Relaxed structures: amorphous Ge5Te69Se26

A learned potential made each cell by melting and quenching, and DFT then relaxed it at 0 K.

A cell of the glass, with its volume free (5 Ge, 26 Se and 69 Te atoms), relaxed in r2SCAN+rVV10:
100
Lattice="15.0642 0 0 0 15.0642 0 0 0 15.0642" pbc="T T T"
Te 1.219 3.097 0.164
Te 8.979 5.683 0.747
Te 12.754 9.494 0.657
Te 11.108 13.137 0.8
Te 6.877 9.293 1.107
Te 2.423 0.862 1.364
Te 3.235 12.128 1.444
Te 13.485 0.644 1.702
Se 0.67 5.019 1.78
Se 8.704 3.113 1.912
Se 1.019 8.948 1.895
Te 13.239 4.94 2.281
Te 0.711 11.601 2.424
Te 10.974 8.637 2.612
Te 7.693 12.235 2.617
Te 3.976 6.343 2.682
Te 5.792 1.09 2.769
Se 4.418 10.507 3.185
Ge 2.906 8.652 3.326
Te 0.41 14.629 3.341
Te 6.862 4.086 3.457
Te 8.089 6.667 3.455
Te 12.275 11.48 3.71
Se 2.503 2.912 4.069
Te 7.56 14.604 4.224
Ge 4.09 1.267 4.788
Te 13.59 3.738 4.798
Te 9.29 2.746 4.933
Te 12.604 8.921 4.927
Te 8.979 11.227 5.005
Se 4.837 5.982 5.126
Se 3.217 14.159 5.151
Te 13.447 13.528 5.356
Te 0.709 6.523 5.53
Se 11.246 1.077 5.602
Se 11.926 5.641 5.618
Se 2.127 8.669 5.596
Ge 3.465 4.154 5.874
Te 6.944 9.502 6.008
Te 8.545 7.277 6.207
Te 5.326 13.001 6.266
Se 4.879 2.394 6.741
Te 0.295 12.087 6.747
Se 0.26 1.133 6.826
Te 9.717 14.61 7.027
Se 1.792 5.071 7.317
Se 3.936 11.096 7.262
Te 10.805 10.448 7.432
Te 8.743 3.552 7.605
Te 13.312 2.418 7.821
Te 11.576 5.388 8.098
Ge 0.39 14.268 8.247
Te 14.314 8.803 8.45
Te 5.794 5.685 8.452
Se 7.425 12.803 8.563
Se 2.627 14.365 9.041
Te 9.549 1.351 9.152
Se 13.777 6.432 9.186
Te 5.889 8.338 9.178
Te 9.709 8.104 9.28
Te 2.761 11.883 9.513
Te 9.756 12.086 9.501
Se 3.194 3.124 9.88
Te 2.942 8.27 10.023
Te 13.544 14.198 9.971
Te 14.615 3.368 10.064
Te 6.763 14.958 10.138
Te 13.006 10.604 10.166
Se 8.591 6.091 10.67
Te 4.235 5.271 10.816
Te 8.734 10.057 11.158
Se 6.604 2.458 11.309
Te 13.769 1.359 11.779
Te 0.779 7.614 11.791
Te 6.593 7.603 11.934
Te 4.894 13.637 11.947
Te 2.593 1.73 12.009
Se 10.533 14.844 12.007
Te 10.889 5.108 12.067
Te 11.969 7.678 12.299
Te 4.572 9.836 12.301
Se 1.446 11.97 12.45
Te 14.163 11.057 12.735
Te 8.719 13.135 12.677
Te 1.845 5.441 12.907
Ge 5.06 1.931 12.999
Te 9.483 1.924 13.1
Te 13.191 3.967 13.459
Te 7.581 4.679 13.587
Te 10.436 11.307 13.918
Se 5.678 14.934 14.009
Te 1.798 14.235 14.174
Te 6.238 11.221 14.276
Se 13.228 7.289 14.526
Te 2.726 9.18 14.458
Se 3.568 6.866 14.697
Te 13.691 13.853 14.696
Te 5.224 3.806 14.825
Te 11.373 2.561 15.043
Se 8.965 8.319 14.987

A cell of the glass, with its volume free (5 Ge, 26 Se and 69 Te atoms), relaxed in r2SCAN+rVV10:
100
Lattice="15.1517 0 0 0 15.1517 0 0 0 15.1517" pbc="T T T"
Te 8.21 7.329 0.442
Te 5.373 5.431 0.487
Te 12.206 5.655 0.637
Te 11.724 1.334 0.917
Te 6.7 2.938 0.967
Te 0.308 10.793 1.173
Te 6.66 11.14 1.416
Te 2.341 3.696 1.768
Te 12.478 9.649 1.819
Te 7.86 15.12 1.884
Se 2.138 1.056 2.011
Se 3.509 12.911 2.238
Te 0.91 8.33 2.314
Te 4.865 15.084 2.263
Se 3.423 8.791 2.552
Se 10.219 10.283 3.048
Se 11.761 13.656 2.956
Te 0.406 4.883 3.183
Te 9.205 7.169 3.215
Te 12.3 2.466 3.377
Te 8.758 4.433 3.434
Te 7.49 12.48 3.655
Te 0.484 0.242 3.877
Te 6.69 8.281 4.044
Te 8.194 1.345 4.301
Te 13.812 10.379 4.273
Ge 11.597 11.724 4.376
Te 4.374 3.073 4.482
Ge 11.886 0.194 4.618
Te 2.539 12.282 4.553
Te 4.14 5.759 4.925
Te 3.759 9.748 4.911
Te 8.02 10.21 5.454
Se 9.812 0.128 5.829
Se 9.571 4.373 5.848
Te 1.546 6.067 5.793
Te 13.089 6.928 5.793
Te 1.469 1.953 5.968
Se 13.647 14.468 6.002
Te 3.939 14.861 6.142
Se 10.77 7.883 6.394
Se 10.59 12.033 6.52
Te 13.314 4.151 6.686
Te 5.386 2.007 6.964
Te 6.101 13.253 7.026
Te 7.327 5.132 7.052
Ge 11.325 9.94 7.517
Te 14.442 1.227 7.73
Te 6.013 8.888 7.755
Te 13.851 10.321 7.994
Te 2.228 10.951 8.248
Te 2.401 7.353 8.402
Te 3.203 3.365 8.495
Te 1.42 13.618 8.493
Te 11.318 3.856 8.602
Te 14.11 7.702 8.804
Se 8.136 1.157 9.05
Te 5.028 6.527 8.955
Te 8.363 6.302 9.3
Se 9.889 10.219 9.41
Te 6.228 14.573 9.455
Se 1.073 4.805 9.633
Se 11.8 0.54 9.728
Te 6.279 10.551 9.885
Te 12.527 13.212 9.889
Te 14.824 2.793 10.612
Te 3.61 10.488 10.677
Ge 9.615 0.382 10.766
Te 8.634 3.863 10.926
Te 12.704 4.541 10.882
Te 4.421 2.752 10.974
Te 15.1 13.351 10.961
Te 10.816 8.546 11.094
Se 14.909 8.494 11.237
Se 9.05 13.302 11.301
Te 3.317 13.649 11.335
Se 2.724 1.084 11.859
Te 1.974 6.078 11.965
Te 12.926 10.004 12.042
Se 9.704 5.545 12.549
Se 9.139 1.62 12.734
Te 7.121 7.77 12.786
Te 11.183 13.03 12.803
Se 7.74 10.791 12.853
Se 5.598 5.68 13.1
Te 6.602 14.894 13.327
Se 0.386 5.079 13.599
Te 5.231 9.75 13.562
Te 13.58 6.917 13.752
Te 1.316 10.281 13.762
Se 14.193 12.667 13.799
Te 4.454 13.131 13.838
Te 5.014 1.888 14.095
Te 2.901 8.037 14.229
Te 10.744 3.77 14.336
Se 13.899 1.406 14.666
Se 10.149 8.95 14.972
Ge 8.77 10.967 14.994
Se 10.003 12.973 15.149
Te 0.172 14.523 15.131

A cell of the glass, with its volume free (5 Ge, 26 Se and 69 Te atoms), relaxed in r2SCAN+rVV10:
100
Lattice="15.1037 0 0 0 15.1037 0 0 0 15.1037" pbc="T T T"
Te 12.942 5.791 0.023
Te 14.033 12.157 0.077
Se 1.994 9.512 0.289
Te 2.815 13.269 0.464
Ge 6.606 8.204 0.553
Se 10.548 3.13 1.08
Te 12.793 8.367 1.071
Te 0.218 1.845 1.437
Se 8.688 7.506 1.379
Se 5.896 10.363 1.402
Te 11.965 13.517 1.409
Se 4.783 6.983 1.518
Ge 3.854 9.183 1.717
Se 1.414 5.766 1.764
Te 6.523 3.942 1.851
Se 8.157 0.118 1.991
Ge 0.923 9.586 2.435
Te 5.407 1.135 2.584
Se 14.506 11.361 2.72
Se 8.7 11.437 2.83
Te 11.26 11.245 2.947
Te 4.347 13.518 2.918
Te 10.765 1.3 3.003
Te 15.058 7.264 3.191
Te 2.814 2.397 3.319
Te 13.261 2.545 3.549
Se 2.905 9.911 3.753
Te 12.003 5.52 3.965
Te 8.215 13.641 4.021
Te 1.646 13.749 3.976
Te 11.107 8.292 4.378
Te 6.959 8.083 4.53
Te 8.568 4.073 4.588
Se 2.14 0.826 5.195
Te 6.111 5.524 5.433
Te 14.066 13.576 5.595
Te 7.607 1.589 5.81
Te 0.661 4.149 5.784
Te 0.126 10.207 5.874
Se 3.616 6.791 6.189
Te 9.086 8.299 6.247
Te 11.08 4.411 6.286
Te 11.515 14.953 6.278
Se 4.563 10.413 6.739
Te 14.66 7.382 6.775
Te 12.827 11.055 6.76
Te 5.19 2.799 6.866
Te 8.16 12.024 7.247
Se 4.252 14.103 7.323
Te 13.451 1.446 7.528
Te 2.632 4.51 7.746
Te 13.775 4.708 7.764
Ge 4.196 8.355 7.875
Te 6.827 14.374 7.908
Te 9.502 1.605 7.985
Te 12.459 8.417 7.989
Ge 3.745 12.021 8.283
Te 0.152 13.98 8.297
Se 1.681 2.153 8.737
Se 1.413 11.671 8.692
Te 7.257 4.08 8.819
Te 6.299 7.786 9.285
Se 2.341 8.62 9.38
Se 5.251 5.503 9.783
Te 12.548 12.365 9.786
Te 12.049 1.349 9.892
Te 8.261 11.261 9.959
Se 10.722 10.568 10.235
Se 5.075 11.506 10.19
Te 13.838 9.307 10.559
Te 12.283 5.269 10.729
Te 10.237 7.181 10.675
Te 3.049 1.878 10.845
Te 14.688 6.692 11.198
Te 14.371 2.688 11.314
Te 8.528 5.106 11.275
Se 9.172 14.414 11.277
Te 6.435 2.35 11.408
Te 2.914 7.149 11.405
Te 4.983 13.669 11.58
Te 0.388 14.368 11.652
Te 9.123 1.816 11.885
Te 1.751 11.925 12.208
Te 12.932 13.555 12.47
Te 1.733 3.638 12.687
Se 14.965 10.424 12.845
Te 4.195 9.096 12.944
Se 6.648 8.234 13.234
Te 12.613 2.799 13.508
Te 8.186 11.196 13.5
Te 9.737 13.505 13.618
Se 5.215 1.776 13.791
Te 5.621 12.331 13.949
Te 9.669 7.326 14.073
Se 11.263 9.291 14.211
Te 0.454 6.151 14.421
Te 2.383 0.69 14.759
Te 4.72 4.105 14.758
Se 13.52 0.865 14.898
Te 8.343 2.715 15.045

A cell of the glass, with its volume free (5 Ge, 26 Se and 69 Te atoms), relaxed in r2SCAN+rVV10:
100
Lattice="15.1776 0 0 0 15.1776 0 0 0 15.1776" pbc="T T T"
Ge 13.794 6.329 0.263
Te 8.824 13.751 0.428
Te 5.081 14.859 0.605
Se 0.833 5.876 0.901
Te 2.853 10.503 0.88
Ge 14.241 11.614 0.952
Te 15.123 0.537 1.098
Se 9.168 5.186 1.101
Te 4.728 6.582 1.081
Te 8.452 7.568 1.053
Te 12.327 1.083 1.37
Te 9.202 1.547 1.586
Te 0.372 9.477 1.664
Te 11.809 11.044 1.704
Se 0.184 13.37 2.143
Se 12.633 7.113 2.208
Te 4.592 9.046 2.444
Se 3.562 3.053 2.528
Se 3.345 14.59 2.508
Te 0.148 4.024 2.671
Te 7.657 3.906 2.856
Ge 13.238 5.305 3.62
Te 4.738 1.165 3.86
Ge 12.539 1.852 3.903
Se 11.331 3.917 3.915
Se 8.948 0.751 4.042
Te 6.291 13.234 3.959
Te 3.434 5.067 4.154
Te 9.052 13.22 4.156
Te 12.489 11.867 4.347
Te 6.287 5.986 4.373
Te 8.745 10.137 4.783
Se 14.658 2.149 4.877
Te 2.09 11.928 4.865
Se 1.324 14.389 5.108
Se 11.378 0.361 5.398
Te 13.992 9.837 5.379
Te 6.14 10.772 5.358
Te 3.162 8.091 5.563
Se 13.997 6.167 5.715
Te 9.021 6.406 5.806
Te 6.033 3.312 5.873
Te 12.179 8.209 6.745
Se 6.563 0.857 6.849
Se 5.42 8.225 6.907
Te 13.64 15.107 6.879
Te 2.729 0.285 7.014
Te 8.822 4.03 7.087
Te 13.319 3.952 7.293
Te 1.4 11.274 7.444
Se 12.647 12.753 7.456
Te 10.22 10.187 7.638
Te 1.525 7.762 7.752
Te 1.637 4.989 8.114
Te 3.983 12.029 8.265
Te 7.395 12.151 8.479
Te 9.45 14.102 8.499
Te 4.402 4.906 8.578
Te 8.575 7.632 8.687
Te 12.692 1.487 8.987
Te 11.662 5.344 9.024
Te 7.759 1.005 9.124
Te 4.864 9.585 9.17
Te 1.187 14.706 9.282
Te 7.711 5.008 9.518
Te 4.502 1.814 9.575
Te 12.841 12.691 10.112
Te 0.375 1.996 10.35
Se 1.287 9.882 10.426
Te 13.773 10.003 10.384
Se 13.335 6.641 10.513
Te 10.8 10.515 10.512
Se 5.197 14.655 10.655
Te 4.38 6.184 11.122
Te 7.73 11.425 11.202
Se 2.845 2.7 11.339
Te 1.562 6.343 11.376
Te 8.868 8.348 11.518
Se 5.303 10.641 11.887
Te 3.187 13.87 12.032
Se 0.685 4.365 12.544
Te 6.861 3.574 12.606
Se 10.007 6.228 12.554
Ge 12.351 6.409 12.682
Te 2.316 10.28 12.686
Te 12.458 0.685 12.9
Te 8.86 14.907 13.005
Te 15.146 0.876 13.329
Te 11.963 13.029 13.317
Te 9.267 2.45 13.418
Te 14.501 11.976 13.571
Te 2.644 7.683 13.713
Se 13.591 8.092 13.841
Te 3.792 1.333 13.879
Te 4.974 12.638 13.851
Se 10.917 10.337 14.045
Se 12.693 4.583 14.214
Te 8.551 11.154 14.473
Se 6.486 7.5 14.608
Te 5.323 3.522 14.907

A cell of the glass, with its volume free (5 Ge, 26 Se and 69 Te atoms), relaxed in r2SCAN+rVV10:
100
Lattice="15.0796 0 0 0 15.0796 0 0 0 15.0796" pbc="T T T"
Te 11.216 3.317 0.317
Te 2.853 10.144 0.516
Te 14.036 5.782 0.746
Te 10.762 12.083 0.719
Te 4.615 14.403 0.655
Te 9.063 0.471 0.88
Te 0.992 12.656 0.918
Te 13.769 2.986 1.433
Se 14.18 14.431 1.46
Te 3.134 3.681 1.553
Te 11.133 8.608 1.552
Se 1.649 1.577 1.732
Te 5.453 2.228 1.808
Te 4.792 6.908 1.962
Se 7.351 14.146 1.984
Se 14.7 10.784 2.309
Te 9.476 2.805 2.412
Te 0.796 6.929 2.427
Te 8.911 11.527 2.693
Te 7.267 7.432 3.016
Te 3.941 9.774 3.042
Te 11.708 6.221 3.079
Te 12.918 12.991 3.216
Se 12.003 0.364 3.965
Se 3.006 12.032 4.135
Se 4.867 1.373 4.271
Te 14.016 8.032 4.373
Ge 0.836 11.171 4.389
Se 0.921 1.112 4.491
Te 7.214 5.311 4.787
Te 10.593 11.224 4.842
Te 7.27 1 4.928
Se 13.088 3.717 5.031
Te 2.118 4.948 5.102
Ge 13.823 1.399 5.187
Se 10.448 6.982 5.205
Te 6.392 12.735 5.191
Se 14.579 12.832 5.451
Se 0.935 9.112 5.597
Te 5.342 10.418 6.097
Te 10.252 13.966 6.153
Te 10.199 3.255 6.455
Te 14.834 4.874 6.545
Se 3.498 3.527 6.759
Te 12.003 8.517 6.809
Te 7.781 9.249 6.816
Ge 6.779 6.85 6.901
Te 7.518 2.833 7.091
Se 5.37 14.303 7.201
Te 1.549 0.565 7.417
Se 4.543 7.256 7.596
Se 10.879 1.118 7.689
Se 12.422 12.1 7.747
Te 13.709 0.874 7.75
Te 1.469 12.875 7.859
Se 8.791 13.053 8.082
Se 8.315 5.849 8.403
Te 12.139 6.158 8.389
Ge 3.723 5.173 8.452
Te 13.997 10.243 8.663
Te 4.18 12.836 8.775
Se 1.534 5.765 9.249
Te 5.203 1.847 9.492
Te 10.72 12.399 9.724
Te 1.218 1.781 9.998
Se 1.959 9.502 9.955
Te 9.258 9.569 10.179
Se 5.045 4.336 10.252
Te 13.525 6.688 10.67
Te 7.895 7.048 10.671
Te 7.912 1.21 10.939
Te 11.796 2.352 10.898
Ge 2.283 7.349 10.879
Te 10.112 4.676 11.023
Te 5.78 10.039 11.073
Te 6.854 12.666 11.088
Se 4.604 7.085 11.237
Te 12.861 10.309 11.272
Te 3.402 0.828 11.368
Te 13.527 14.523 11.579
Te 0.816 13.091 11.763
Te 3.217 10.692 11.932
Te 10.349 0.351 12.276
Te 14.282 3.58 12.423
Te 11.413 6.556 12.799
Se 1.007 7.042 12.915
Te 9.997 10.059 12.86
Te 8.034 3.865 13.024
Te 6.265 0.358 13.157
Te 1.79 4.659 13.371
Te 14.667 11.162 13.353
Te 8.55 12.507 13.398
Te 13.992 1.178 13.812
Te 7.269 8.113 13.839
Se 5.669 2.78 13.985
Te 4.856 6.721 14.056
Te 1.958 0.238 14.513
Te 4.846 11.777 14.548
Te 8.935 5.989 14.762
Se 12.822 8.415 14.775

A cell of the glass, with its volume free (5 Ge, 26 Se and 69 Te atoms), relaxed in r2SCAN+rVV10:
100
Lattice="15.1163 0 0 0 15.1163 0 0 0 15.1163" pbc="T T T"
Te 4.314 1.842 0.014
Te 10.6 3.467 0.011
Te 9.326 0.885 0.18
Te 0.904 6.159 0.191
Te 3.055 13.061 0.162
Te 7.047 10.998 0.601
Te 6.422 6.496 1.059
Se 11.775 12.95 1.25
Te 2.163 2.927 1.413
Te 6.535 2.687 1.508
Se 8.847 6.599 2.021
Te 12.956 9.598 2.006
Te 5.756 13.115 2.102
Te 0.738 9.301 2.189
Te 13.94 14.148 2.188
Te 3.824 9.282 2.266
Te 9.164 10.361 2.269
Se 12.778 1.321 2.408
Te 12.188 6.974 2.463
Te 9.718 4.165 2.587
Te 1.715 0.565 2.923
Te 4.864 6.639 3.346
Se 1.656 12.61 3.356
Te 5.757 0.931 3.555
Te 10.525 0.959 3.578
Se 14.931 3.869 3.669
Se 1.288 5.758 3.906
Te 8.103 8.604 4.13
Te 3.941 11.926 4.202
Te 0.658 8.835 4.865
Se 6.175 4.87 4.981
Te 4.435 3.077 5.062
Te 0.816 2.043 5.219
Se 6.933 10.75 5.254
Te 12.314 4.144 5.397
Te 7.835 13.776 5.438
Te 1.248 11.392 5.829
Te 9.667 4.814 5.922
Te 12.193 1.195 5.975
Te 8.156 1.441 6.067
Se 10.727 8.898 6.137
Te 11.339 12.899 6.071
Te 4.432 14.274 6.053
Te 2.24 5.547 6.254
Se 1.998 14.642 6.803
Se 4.563 8.209 6.934
Ge 6.134 9.941 7.345
Ge 10.102 6.929 7.374
Se 0.15 6.159 7.534
Se 13.14 11.911 7.485
Te 9.047 12.859 7.773
Te 4.183 1.996 7.858
Te 14.314 3.76 7.914
Te 10.17 1.321 7.959
Te 12.554 9.238 8.016
Se 0.987 9.773 8.036
Se 7.828 7.006 8.076
Se 13.979 0.747 8.313
Se 4.604 11.505 8.311
Ge 3.27 9.521 8.488
Se 7.785 9.214 8.912
Se 11.754 6.69 9
Se 3.907 5.782 9.246
Te 1.936 13.368 9.202
Te 5.612 3.788 9.342
Te 6.508 14.206 9.26
Se 1.017 3.034 9.65
Te 7.967 1.62 10.369
Se 11.061 12.262 10.376
Te 12.877 0.012 10.5
Ge 2.016 5.019 10.46
Te 3.728 15.036 10.467
Te 11.337 9.656 10.676
Se 3.243 8.856 10.767
Te 7.041 11.903 10.798
Te 0.586 7.123 11.147
Te 9.323 4.093 11.156
Te 14.425 10.365 11.223
Te 2.007 11.172 11.734
Se 13.987 5.281 11.841
Te 6.233 7.153 12.031
Te 9.272 13.005 12.119
Te 12.468 2.118 12.191
Se 6.352 1.463 12.437
Se 2.649 3.889 12.519
Te 1.716 0.834 12.632
Te 7.703 9.318 12.949
Te 7.633 5.02 13.117
Te 4.91 12.505 13.215
Ge 0.447 4.429 13.424
Te 0.831 13.407 13.496
Te 10.183 7.435 13.735
Te 11.127 10.129 13.705
Te 6.862 14.514 13.878
Te 13.85 9.797 14.028
Te 14.579 2.09 14.209
Te 3.489 6.682 14.19
Te 11.514 14.511 14.353
Te 3.295 9.397 14.615
Te 12.497 6.206 14.929
